Relaxed structures: P31c Si3N4(10-10) on P-4m2 AlInP2(112) [zincblende (110)]

1 cell of Si3N4(10-10) on 1 of AlInP2(112), with [0001] along [1-10]; the film is strained by +3.6% and +0.8% in the plane and −1.4% along its normal. The learned potential PET-MAD placed the film on the substrate, for up to three pairs of terminations. DFT then relaxed up to 6 Å on each side of the interface, with the rest of the substrate held and the rest of the film rigid, and the same atoms of each slab alone.

The interface (9 Al, 9 In, 48 N, 18 P and 36 Si atoms), relaxed in r2SCAN+rVV10:
120
Lattice="5.6563 0 0 0 8.0216 0 0 0 50.4" pbc="T T F"
P 4.181 5.844 6.52
P 3.98 2.04 6.682
Al 5.234 3.911 7.245
In 5.264 7.989 7.199
Al 2.815 1.945 8.743
P 1.394 3.85 8.721
In 2.826 5.938 8.695
P 1.422 0.022 8.913
P 4.225 1.855 10.696
In 5.631 3.963 10.838
Al 5.641 7.956 10.829
P 4.2 6.053 10.866
P 1.414 7.875 12.72
In 2.828 1.949 12.81
Al 2.828 5.96 12.81
P 1.414 4.045 12.9
P 4.242 5.881 14.726
Al 0 3.966 14.816
In 0 7.977 14.816
P 4.242 2.051 14.906
P 1.414 3.887 16.731
Al 2.828 1.972 16.821
In 2.828 5.983 16.821
P 1.414 0.057 16.911
Al 5.631 0.039 18.774
In 5.601 3.898 18.779
P 4.125 1.868 18.876
P 4.299 6.078 18.884
P 1.453 7.941 20.614
Al 2.817 5.979 20.727
P 1.43 4.075 20.807
In 2.813 2.007 21.231
In 5.561 7.768 22.544
P 4.121 5.73 22.718
Al 0.226 4.122 22.801
P 4.565 2.076 23.194
N 1.701 7.216 23.8
N 1.636 1.941 24.008
N 1.416 4.59 24.146
Si 2.516 5.84 24.334
Si 1.624 0.512 24.719
Si 1.544 3.21 25.086
Si 4.329 2.267 25.563
N 3.214 6.001 25.978
N 0.1 3.123 26.064
N 2.982 3.239 26.065
N 1.661 0.297 26.386
N 4.445 0.699 26.442
Si 3.163 7.552 26.79
Si 3.12 4.618 27.101
Si 0.294 0.611 27.382
Si 0.271 3.599 27.719
N 1.566 4.771 27.954
N 4.414 4.316 28.255
N 0.53 2.001 28.381
N 2.958 7.129 28.45
N 0.112 7.304 28.502
Si 1.474 6.275 28.852
Si 4.32 7.328 29.482
Si 4.288 4.307 30.012
Si 0.253 1.752 30.052
N 4.375 0.897 30.254
N 0.063 3.441 30.548
N 2.89 3.438 30.576
N 1.459 5.965 30.563
N 4.283 5.966 30.564
N 1.547 0.898 30.87
Si 3.083 1.751 31.076
Si 1.462 4.307 31.115
Si 1.462 7.334 31.657
Si 4.284 6.297 32.265
N 2.911 7.297 32.636
N 0.067 7.203 32.664
N 3.406 1.984 32.763
N 1.579 4.244 32.851
N 4.388 4.787 33.157
Si 3.115 3.591 33.395
Si 3.12 0.589 33.773
Si 0.289 4.599 33.968
Si 0.287 7.6 34.346
N 1.561 0.773 34.582
N 4.408 0.233 34.892
N 0.577 5.993 34.98
N 2.892 3.193 35.076
N 0.082 3.282 35.104
Si 1.455 2.283 35.475
Si 4.29 3.322 36.082
Si 4.288 0.296 36.627
Si 0.253 5.762 36.667
N 4.375 4.908 36.87
N 1.459 1.955 37.178
N 4.283 1.956 37.179
N 2.89 7.448 37.192
N 0.063 7.452 37.163
N 1.547 4.909 37.485
Si 1.462 0.296 37.73
Si 3.083 5.762 37.691
Si 1.462 3.323 38.273
Si 4.289 2.284 38.868
N 2.921 3.285 39.243
N 0.083 3.168 39.285
N 3.4 6.002 39.379
N 1.57 0.245 39.475
N 4.391 0.777 39.75
Si 3.129 7.63 39.998
Si 3.172 4.582 40.378
Si 0.255 0.583 40.611
Si 0.286 3.529 40.971
N 1.583 4.731 41.206
N 4.429 4.212 41.482
N 5.651 7.183 41.626
N 0.526 1.95 41.651
Si 1.417 6.341 41.666
N 2.838 7.233 41.657
Si 4.2 7.267 42.837
Si 5.35 1.916 43.202
Si 4.536 4.505 43.234
N 4.337 0.726 43.531
N 4.037 5.924 43.775
N 5.484 3.385 43.914

The strained slab of P31c Si3N4(10-10) alone (48 N and 36 Si atoms), relaxed in r2SCAN+rVV10:
84
Lattice="5.6563 0 0 0 8.0216 0 0 0 33.6" pbc="T T F"
N 2.635 7.389 6.747
N 1.188 1.915 6.901
N 1.524 4.726 7.127
Si 1.708 0.499 7.431
Si 2.513 5.928 7.47
Si 1.373 3.257 7.841
Si 4.255 2.32 8.97
N 0.012 3.224 9.014
N 2.836 3.17 9.029
N 3.357 5.959 9.009
N 1.62 0.206 9.186
N 4.428 0.711 9.456
Si 3.132 7.537 9.695
Si 3.098 4.586 10.047
Si 0.357 0.578 10.287
Si 0.302 3.616 10.672
N 1.573 4.784 10.913
N 4.402 4.26 11.2
N 0.573 1.99 11.296
N 2.931 7.177 11.387
N 0.113 7.299 11.43
Si 1.48 6.292 11.793
Si 4.314 7.333 12.4
Si 4.293 4.306 12.94
Si 0.259 1.75 12.98
N 4.38 0.896 13.183
N 0.068 3.44 13.476
N 2.896 3.436 13.505
N 1.464 5.964 13.492
N 4.288 5.965 13.492
N 1.552 0.896 13.799
Si 3.088 1.75 14.005
Si 1.467 4.305 14.044
Si 1.468 7.332 14.586
Si 4.289 6.295 15.194
N 0.072 7.202 15.593
N 2.916 7.295 15.565
N 3.412 1.983 15.692
N 1.585 4.242 15.779
N 4.394 4.785 16.085
Si 3.121 3.59 16.323
Si 3.126 0.588 16.702
Si 0.295 4.598 16.897
Si 0.292 7.599 17.275
N 1.567 0.772 17.511
N 4.413 0.232 17.821
N 0.582 5.992 17.908
N 2.898 3.192 18.005
N 0.088 3.281 18.032
Si 1.46 2.281 18.404
Si 4.295 3.321 19.011
Si 4.293 0.295 19.556
Si 0.259 5.761 19.596
N 4.38 4.907 19.798
N 1.464 1.953 20.107
N 4.288 1.954 20.108
N 2.896 7.447 20.12
N 0.068 7.451 20.092
N 1.552 4.907 20.414
Si 3.088 5.761 20.62
Si 1.467 0.294 20.659
Si 1.468 3.321 21.201
Si 4.294 2.283 21.797
N 0.089 3.167 22.214
N 2.926 3.284 22.172
N 3.405 6 22.307
N 1.575 0.244 22.404
N 4.396 0.776 22.678
Si 3.134 7.629 22.926
Si 3.178 4.58 23.306
Si 0.261 0.581 23.54
Si 0.292 3.528 23.899
N 1.588 4.73 24.134
N 4.435 4.21 24.41
N 0.532 1.949 24.58
Si 1.423 6.34 24.595
N 0 7.182 24.555
N 2.844 7.231 24.586
Si 4.205 7.266 25.765
Si 5.356 1.914 26.131
Si 4.541 4.504 26.163
N 4.343 0.725 26.46
N 4.043 5.923 26.704
N 5.49 3.383 26.842

The interface (9 Al, 9 In, 48 N, 18 P and 36 Si atoms), relaxed in r2SCAN+rVV10:
120
Lattice="5.6563 0 0 0 8.0216 0 0 0 50.4" pbc="T T F"
P 4.181 5.844 6.766
P 3.98 2.04 6.928
In 5.264 7.989 7.445
Al 5.234 3.911 7.491
In 2.826 5.938 8.941
Al 2.815 1.945 8.989
P 1.394 3.85 8.967
P 1.422 0.022 9.159
P 4.225 1.855 10.942
In 5.631 3.963 11.085
P 4.2 6.053 11.112
Al 5.641 7.956 11.076
P 1.414 7.875 12.966
In 2.828 1.949 13.056
P 1.414 4.045 13.146
Al 2.828 5.96 13.056
P 4.242 5.881 14.972
Al 0 3.966 15.062
In 0 7.977 15.062
P 4.242 2.051 15.152
P 1.414 3.887 16.977
Al 2.828 1.972 17.067
In 2.828 5.983 17.067
P 1.414 0.057 17.157
P 4.215 1.892 18.994
Al 5.64 7.988 19.038
In 0.025 3.962 19.129
P 4.266 6.05 19.132
P 1.522 7.836 20.873
In 2.701 2.05 21.047
Al 2.898 5.873 21.065
P 1.317 4.127 21.344
In 5.415 7.717 22.587
P 4.461 2.068 22.842
P 3.905 5.865 23.169
Al 5.595 4.296 23.437
Si 3.935 1.406 24.862
N 0.627 4.344 25.232
N 5.585 1.616 25.406
N 2.653 2.192 25.626
N 3.992 7.788 25.558
Si 1.052 2.808 25.787
N 1.167 7.045 25.886
Si 5.562 0.107 26.218
Si 0.975 5.432 26.576
Si 2.749 7.222 26.597
N 2.669 5.564 27.223
Si 2.765 2.095 27.369
N 1.232 2.882 27.559
N 2.736 0.444 27.842
N 4.125 3.008 27.842
N 5.52 0.482 27.893
N 5.389 5.662 27.859
Si 3.897 4.728 28.192
Si 5.551 2.149 28.361
Si 5.531 7.116 28.887
Si 2.724 0.105 29.508
N 3.633 4.478 29.927
N 1.289 7.209 29.884
N 4.107 7.16 29.888
N 5.457 2.231 30.082
N 2.627 1.651 30.373
Si 3.9 2.847 30.611
Si 3.895 5.849 30.99
Si 1.069 1.839 31.185
Si 1.072 6.859 31.563
N 5.454 5.664 31.799
N 2.607 6.205 32.109
N 0.782 0.445 32.196
N 1.277 3.156 32.32
N 4.123 3.245 32.293
Si 5.56 4.155 32.692
Si 2.725 3.116 33.299
Si 2.728 6.141 33.844
Si 1.105 0.676 33.884
N 2.64 1.53 34.086
N 2.732 4.482 34.396
N 5.556 4.483 34.395
N 1.296 7.008 34.38
N 4.125 7.011 34.408
N 5.468 1.529 34.702
Si 3.932 0.676 34.908
Si 5.553 6.142 34.947
Si 5.553 3.115 35.489
Si 2.731 4.152 36.097
N 1.292 3.246 36.496
N 4.104 3.152 36.468
N 3.609 0.443 36.595
N 5.436 6.205 36.683
N 2.627 5.662 36.988
Si 3.9 6.858 37.227
Si 3.895 1.838 37.605
Si 1.069 5.85 37.8
Si 1.072 2.849 38.178
N 5.454 1.654 38.414
N 2.607 2.194 38.724
N 0.782 4.456 38.812
N 1.286 7.171 38.882
N 4.12 7.238 38.898
Si 5.566 0.116 39.271
Si 2.702 7.115 39.886
Si 2.685 2.101 40.433
Si 1.084 4.713 40.548
N 2.581 5.643 40.833
N 2.682 0.449 40.945
N 5.591 0.433 40.947
N 1.255 2.98 40.942
N 4.008 2.794 41.246
Si 5.53 2.08 41.395
N 5.502 5.545 41.456
Si 3.794 5.396 42.145
Si 5.59 7.147 42.108
Si 2.803 0.035 42.612
N 4.056 7.015 42.853
Si 3.773 2.88 43.045
N 5.402 2.133 43.225
N 1.179 7.659 43.221
N 3.391 4.401 43.397
N 2.716 1.575 43.523
Si 1.066 1.277 43.652

The strained slab of P31c Si3N4(10-10) alone (48 N and 36 Si atoms), relaxed in r2SCAN+rVV10:
84
Lattice="5.6563 0 0 0 8.0216 0 0 0 32" pbc="T T F"
Si 3.9 1.293 6.703
N 5.544 1.598 6.864
N 0.571 4.409 6.984
N 2.587 2.152 7.16
N 4.016 7.681 7.165
Si 0.962 2.889 7.346
N 1.234 7.03 7.532
Si 5.632 0.06 7.769
Si 0.979 5.409 8.234
Si 2.772 7.162 8.271
N 2.686 5.553 8.913
Si 2.724 2.081 8.979
N 1.196 2.792 9.139
N 5.51 0.459 9.445
N 4.098 2.984 9.435
N 2.768 0.435 9.451
N 5.41 5.653 9.533
Si 3.924 4.717 9.817
Si 5.523 2.11 9.96
Si 5.529 7.116 10.495
Si 2.731 0.109 11.125
N 3.642 4.469 11.544
N 1.287 7.232 11.493
N 4.113 7.173 11.51
N 5.45 2.211 11.68
N 2.627 1.652 11.98
Si 3.9 2.847 12.218
Si 3.896 5.85 12.597
Si 1.07 1.84 12.792
Si 1.073 6.86 13.17
N 5.454 5.665 13.406
N 2.608 6.206 13.716
N 0.783 0.445 13.803
N 1.277 3.156 13.927
N 4.123 3.245 13.9
Si 5.561 4.156 14.299
Si 2.726 3.116 14.906
Si 1.106 0.676 15.491
Si 2.728 6.142 15.451
N 2.641 1.53 15.693
N 2.732 4.483 16.003
N 5.557 4.484 16.002
N 1.296 7.008 15.986
N 4.125 7.012 16.015
N 5.469 1.53 16.309
Si 3.933 0.677 16.515
Si 5.554 6.143 16.554
Si 5.553 3.116 17.096
Si 2.732 4.152 17.704
N 1.292 3.246 18.103
N 4.105 3.153 18.075
N 3.609 0.444 18.202
N 5.436 6.205 18.29
N 2.627 5.663 18.595
Si 3.9 6.858 18.834
Si 3.896 1.839 19.212
Si 1.07 5.851 19.407
Si 1.073 2.849 19.785
N 5.454 1.654 20.021
N 2.608 2.195 20.331
N 0.783 4.456 20.418
N 1.286 7.172 20.489
N 4.121 7.238 20.505
Si 5.566 0.116 20.878
Si 2.702 7.116 21.492
Si 2.686 2.101 22.04
Si 1.084 4.714 22.155
N 2.582 5.644 22.44
N 1.256 2.98 22.549
N 2.683 0.449 22.552
N 5.592 0.433 22.554
N 4.009 2.794 22.853
Si 5.531 2.081 23.002
N 5.503 5.545 23.063
Si 5.591 7.147 23.715
Si 3.795 5.397 23.752
Si 2.804 0.035 24.219
N 4.057 7.016 24.46
Si 3.774 2.88 24.652
N 5.403 2.133 24.832
N 1.179 7.66 24.828
N 3.392 4.401 25.003
N 2.716 1.576 25.13
Si 1.066 1.277 25.259
